Relaxed structures: Pd(111) on NbN(110) (rock salt structure)

The metal film is strained to fit the substrate, and the learned potential PET-MAD placed it. DFT then relaxed the substrate's upper half and the film's two nearest planes, with the rest of the film rigid.

The substrate's slab alone (36 N and 36 Nb atoms), relaxed in r2SCAN+rVV10:
72
Lattice="3.1134 4.4031 0 -12.4538 8.8062 0 0 0 27.586" pbc="T T F"
N 0 2.194 5.5
N -6.227 6.598 5.5
N -3.114 6.598 5.5
N 0 6.598 5.5
N -9.341 11.001 5.5
N -6.227 11.001 5.5
Nb 0 0.022 5.72
Nb -6.227 4.425 5.72
Nb -3.114 4.425 5.72
Nb 0 4.425 5.72
Nb -9.341 8.828 5.72
Nb -6.227 8.828 5.72
Nb -1.557 1.99 6.86
Nb -7.784 6.393 6.86
Nb -4.67 6.393 6.86
Nb -1.557 6.393 6.86
Nb -10.897 10.796 6.86
Nb -7.784 10.796 6.86
N -4.67 4.137 7.06
N -1.557 4.137 7.06
N 1.557 4.137 7.06
N -10.897 8.54 7.06
N -7.784 8.54 7.06
N -4.67 8.54 7.06
Nb 0 0 8.599
N -3.113 2.201 8.599
N 0 2.201 8.599
Nb -6.227 4.403 8.599
Nb -3.114 4.403 8.599
Nb 0 4.403 8.599
N -9.34 6.605 8.599
N -6.227 6.605 8.599
N -3.113 6.605 8.599
Nb -9.34 8.806 8.599
Nb -6.227 8.806 8.599
N -9.34 11.008 8.599
Nb -1.554 1.941 10.036
Nb -4.673 6.348 10.036
Nb -7.782 10.741 10.036
N -1.556 4.14 10.132
Nb -7.784 6.333 10.052
Nb -1.559 6.334 10.052
N -10.897 8.544 10.128
N -4.671 8.545 10.134
Nb -10.901 10.743 10.053
N -4.671 4.158 10.199
N 1.556 4.158 10.2
N -7.782 8.555 10.201
N -9.329 10.817 11.65
N -0.012 2.012 11.658
N -6.216 6.416 11.659
N -3.126 6.417 11.658
N 0.014 6.417 11.651
N -6.242 10.818 11.657
Nb -3.072 4.212 11.882
Nb -0.036 4.215 11.89
Nb -9.387 8.618 11.878
Nb -6.196 8.615 11.891
Nb -3.149 8.619 11.889
Nb -9.296 13.017 11.88
Nb -1.557 2.223 13.08
N -4.669 4.195 13.059
N 1.56 4.194 13.062
Nb -7.787 6.18 13.071
Nb -1.553 6.173 13.067
Nb -4.671 6.631 13.081
N -7.789 8.592 13.063
Nb -10.895 10.577 13.069
Nb -7.787 11.034 13.08
N -1.559 4.194 13.492
N -10.897 8.6 13.496
N -4.669 8.603 13.493

The substrate's slab alone (36 N and 36 Nb atoms), relaxed in r2SCAN+rVV10:
72
Lattice="3.1134 4.4031 0 -12.4538 8.8062 0 0 0 27.586" pbc="T T F"
N 0 2.194 5.5
N -6.227 6.598 5.5
N -3.114 6.598 5.5
N 0 6.598 5.5
N -9.341 11.001 5.5
N -6.227 11.001 5.5
Nb 0 0.022 5.72
Nb -6.227 4.425 5.72
Nb -3.114 4.425 5.72
Nb 0 4.425 5.72
Nb -9.341 8.828 5.72
Nb -6.227 8.828 5.72
Nb -1.557 1.99 6.86
Nb -7.784 6.393 6.86
Nb -4.67 6.393 6.86
Nb -1.557 6.393 6.86
Nb -10.897 10.796 6.86
Nb -7.784 10.796 6.86
N -4.67 4.137 7.06
N -1.557 4.137 7.06
N 1.557 4.137 7.06
N -10.897 8.54 7.06
N -7.784 8.54 7.06
N -4.67 8.54 7.06
Nb 0 0 8.599
N -3.113 2.201 8.599
N 0 2.201 8.599
Nb -6.227 4.403 8.599
Nb -3.114 4.403 8.599
Nb 0 4.403 8.599
N -9.34 6.605 8.599
N -6.227 6.605 8.599
N -3.113 6.605 8.599
Nb -9.34 8.806 8.599
Nb -6.227 8.806 8.599
N -9.34 11.008 8.599
Nb -1.557 2.031 10.074
Nb -7.784 6.434 10.074
Nb -4.67 6.434 10.074
Nb -1.557 6.434 10.074
Nb -10.897 10.837 10.074
Nb -7.784 10.837 10.074
N -4.671 4.232 10.174
N -1.558 4.232 10.174
N 1.555 4.232 10.174
N -10.898 8.635 10.174
N -7.785 8.635 10.174
N -4.671 8.635 10.174
N -0.001 1.874 11.662
N -6.228 6.277 11.662
N -3.114 6.277 11.662
N -0.001 6.277 11.662
N -9.341 10.68 11.662
N -6.228 10.68 11.662
Nb -3.117 4.115 11.92
Nb -0.004 4.115 11.92
Nb -9.344 8.518 11.92
Nb -6.231 8.518 11.92
Nb -3.117 8.518 11.92
Nb -9.344 12.921 11.92
Nb -1.559 2.133 13.022
Nb -7.786 6.536 13.022
Nb -4.672 6.536 13.022
Nb -1.559 6.536 13.022
Nb -10.899 10.939 13.022
Nb -7.786 10.939 13.022
N -4.673 4.322 13.278
N -1.56 4.322 13.278
N 1.553 4.322 13.278
N -10.9 8.725 13.278
N -7.787 8.725 13.278
N -4.673 8.725 13.278

The strained film alone (48 Pd atoms), relaxed in r2SCAN+rVV10:
48
Lattice="3.1134 4.4031 0 -12.4538 8.8062 0 0 0 27.586" pbc="T T F"
Pd -1.6 1.418 15.453
Pd -0.043 3.62 15.453
Pd -2.897 3.986 15.453
Pd -5.751 4.353 15.453
Pd -1.34 6.188 15.453
Pd -4.194 6.555 15.453
Pd -7.048 6.922 15.453
Pd -9.902 7.289 15.453
Pd -5.492 9.123 15.453
Pd -8.346 9.49 15.453
Pd -11.2 9.857 15.453
Pd -9.643 12.059 15.453
Pd -0.339 0.527 17.647
Pd 1.218 2.729 17.647
Pd -1.636 3.096 17.647
Pd -4.49 3.463 17.647
Pd -0.08 5.297 17.647
Pd -2.934 5.664 17.647
Pd -5.788 6.031 17.647
Pd -8.642 6.398 17.647
Pd -4.231 8.233 17.647
Pd -7.085 8.6 17.647
Pd -9.939 8.966 17.647
Pd -8.382 11.168 17.647
Pd -0.353 2.189 19.811
Pd -3.207 2.556 19.811
Pd 1.204 4.39 19.811
Pd -1.65 4.757 19.811
Pd -4.504 5.124 19.811
Pd -7.358 5.491 19.811
Pd -2.947 7.326 19.811
Pd -5.801 7.693 19.811
Pd -8.655 8.06 19.811
Pd -11.509 8.427 19.811
Pd -7.099 10.261 19.811
Pd -9.953 10.628 19.811
Pd -1.823 1.577 22.058
Pd -0.266 3.779 22.058
Pd -3.12 4.146 22.058
Pd -5.974 4.513 22.058
Pd -1.564 6.347 22.058
Pd -4.418 6.714 22.058
Pd -7.272 7.081 22.058
Pd -10.126 7.448 22.058
Pd -5.715 9.283 22.058
Pd -8.569 9.65 22.058
Pd -11.423 10.016 22.058
Pd -9.866 12.218 22.058
